Relaxed surfaces of CaSr5Si6Cu12Se24 (C2)

Miller indices refer to the conventional cell with roughly a = 10.1 Å, b = 22.1 Å, c = 10.2 Å, beta = 101.3°. A slab's termination, or an adsorbate's site, needn't be the most stable one. Unless it was free, the lattice is the bulk crystal's, which may come from another functional.

A (010) slab (1 Ca, 12 Cu, 24 Se, 6 Si and 5 Sr atoms), relaxed in r2SCAN with the first 16 atoms held:
48
Lattice="10.0816 0 0 -1.9649 9.9904 0 0 0 25.4114" pbc="T T F"
Se 2.149 0.648 11.417
Se 1.918 4.324 11.438
Se 6.199 5.667 11.438
Se 5.968 9.342 11.417
Cu 9.364 1.075 12.092
Cu 4.771 3.927 12.081
Cu 3.345 6.064 12.081
Cu -1.247 8.915 12.092
Sr -0.982 4.995 12.627
Sr 5.041 0 12.654
Si 2.04 2.477 12.79
Si 6.077 7.513 12.79
Se 0.145 2.185 14.044
Se 3.954 2.739 14.018
Se 4.162 7.251 14.018
Se 7.971 7.805 14.044
Se 7.293 0.601 7.654
Se 6.848 4.408 7.657
Se 1.269 5.583 7.657
Se 0.824 9.389 7.654
Si 7.072 2.503 8.86
Si 1.045 7.488 8.86
Sr 0 0 9.036
Sr 4.058 4.995 9.035
Cu 3.701 0.609 9.453
Cu 0.391 4.361 9.459
Cu 7.726 5.63 9.459
Cu 4.415 9.382 9.453
Se 5.198 2.247 10.239
Se 8.947 2.752 10.243
Se -0.83 7.239 10.243
Se 2.918 7.744 10.239
Se 7.176 0.547 15.217
Se 7.039 4.342 15.186
Se 1.078 5.649 15.186
Se 0.941 9.444 15.217
Ca 0 0 16.146
Cu -0.141 4.022 16.287
Sr 4.058 4.995 16.265
Cu 8.258 5.968 16.287
Cu 4.207 0.97 16.379
Cu 3.91 9.021 16.379
Si 7.132 2.451 16.555
Si 0.985 7.54 16.555
Se 9.087 2.414 17.73
Se -0.97 7.576 17.73
Se 5.232 2.464 17.816
Se 2.884 7.527 17.816

A (010) slab (1 Ca, 12 Cu, 24 Se, 6 Si and 5 Sr atoms), relaxed in r2SCAN with the first 16 atoms held:
48
Lattice="10.0816 0 0 -1.9649 9.9904 0 0 0 25.4449" pbc="T T F"
Se 7.159 0.662 11.401
Se 6.963 4.337 11.415
Se 1.153 5.654 11.415
Se 0.958 9.329 11.401
Cu 4.379 1.073 12.018
Cu 3.738 8.917 12.018
Cu -0.266 3.925 12.088
Cu 8.383 6.065 12.088
Sr 0 0 12.629
Sr 4.058 4.995 12.621
Si 7.059 2.493 12.775
Si 1.058 7.497 12.775
Se 5.15 2.236 14.006
Se 8.972 2.751 14.009
Se -0.855 7.24 14.009
Se 2.967 7.754 14.006
Se 1.814 4.353 7.636
Se 6.303 5.637 7.636
Se 2.408 0.537 7.696
Se 5.709 9.453 7.696
Si 2.079 2.462 8.851
Si 6.038 7.528 8.851
Sr -0.982 4.995 9.02
Ca 5.041 0 9.153
Cu 8.741 0.635 9.433
Cu 5.458 4.383 9.43
Cu 2.658 5.607 9.43
Cu -0.624 9.356 9.433
Se 0.192 2.223 10.228
Se 3.964 2.739 10.203
Se 4.153 7.252 10.203
Se 7.925 7.767 10.228
Se 2.091 0.613 15.19
Se 1.966 4.382 15.186
Se 6.151 5.609 15.186
Se 6.025 9.378 15.19
Sr 5.041 0 16.263
Cu 9.24 0.964 16.327
Cu 4.898 4.028 16.314
Sr -0.982 4.995 16.261
Cu 3.219 5.963 16.314
Cu -1.123 9.027 16.327
Si 2.03 2.499 16.559
Si 6.087 7.492 16.559
Se 0.122 2.464 17.804
Se 3.937 2.536 17.803
Se 4.18 7.455 17.803
Se 7.995 7.526 17.804
